Relaxed structures from a DFT study of gaseous Mo(cod)(CO); name: carbonyl(1,5-cyclooctadiene)molybdenum

They can include metastable forms and fragments. An ion may have rearranged or come apart. Learned potentials proposed many of the starting structures.

The neutral form of Mo(cod)(CO) (9 C, 12 H, 1 Mo and 1 O atoms, singlet), relaxed in ωB97X-D3(BJ):
23
pbc="F F F"
Mo -1.423 -0.526 0.686
C -0.684 1.222 -1.266
C -0.954 -0.218 -1.863
C -0.641 -1.444 -0.987
C 0.424 -1.426 -0.026
C 1.599 -0.455 -0.063
C 1.445 0.632 1.009
C -0.004 1.03 1.229
C -0.948 1.444 0.23
H -1.313 1.916 -1.845
H 0.356 1.498 -1.49
H -0.388 -0.273 -2.809
H -2.016 -0.285 -2.169
H -1.05 -2.398 -1.354
H 0.66 -2.407 0.406
H 1.684 -0.008 -1.065
H 2.543 -1.002 0.094
H 1.815 0.237 1.97
H 2.073 1.513 0.776
H -0.18 1.487 2.214
H -1.667 2.237 0.489
C -0.898 -1.191 2.425
O -0.432 -1.583 3.411

The cation of Mo(cod)(CO) (9 C, 12 H, 1 Mo and 1 O atoms, charge +1, doublet), relaxed in ωB97X-D3(BJ):
23
pbc="F F F"
Mo -1.447 -0.855 0.795
C -0.359 -0.035 -1.861
C 0.079 -1.484 -1.546
C 0.267 -1.786 -0.063
C 0.802 -0.91 0.905
C 1.443 0.438 0.586
C 0.475 1.638 0.62
C -0.961 1.285 0.287
C -1.349 0.532 -0.842
H -0.823 -0.016 -2.857
H 0.513 0.63 -1.923
H 1.003 -1.732 -2.096
H -0.679 -2.187 -1.935
H 0.264 -2.858 0.196
H 1.145 -1.386 1.831
H 1.934 0.359 -0.395
H 2.252 0.614 1.308
H 0.49 2.1 1.618
H 0.818 2.423 -0.075
H -1.714 1.965 0.706
H -2.381 0.684 -1.198
C -1.026 0.025 2.482
O -0.747 0.553 3.456

The anion of Mo(cod)(CO) (9 C, 12 H, 1 Mo and 1 O atoms, charge -1, doublet), relaxed in ωB97X-D3(BJ):
23
pbc="F F F"
Mo 0.1 1.798 0.129
C -0.985 -1.008 0.908
C -1.941 -0.483 -0.184
C -1.319 0.659 -0.977
C -0.032 0.538 -1.669
C 0.818 -0.729 -1.573
C 1.795 -0.705 -0.37
C 1.337 0.207 0.77
C -0.003 0.075 1.378
H -0.436 -1.895 0.542
H -1.578 -1.369 1.769
H -2.277 -1.315 -0.842
H -2.853 -0.088 0.301
H -2.066 1.281 -1.507
H 0.014 1.046 -2.649
H 1.398 -0.857 -2.505
H 0.17 -1.624 -1.514
H 1.995 -1.742 -0.019
H 2.771 -0.32 -0.723
H 2.153 0.415 1.485
H -0.026 0.215 2.47
C 0.384 2.756 1.844
O 0.58 3.142 2.936
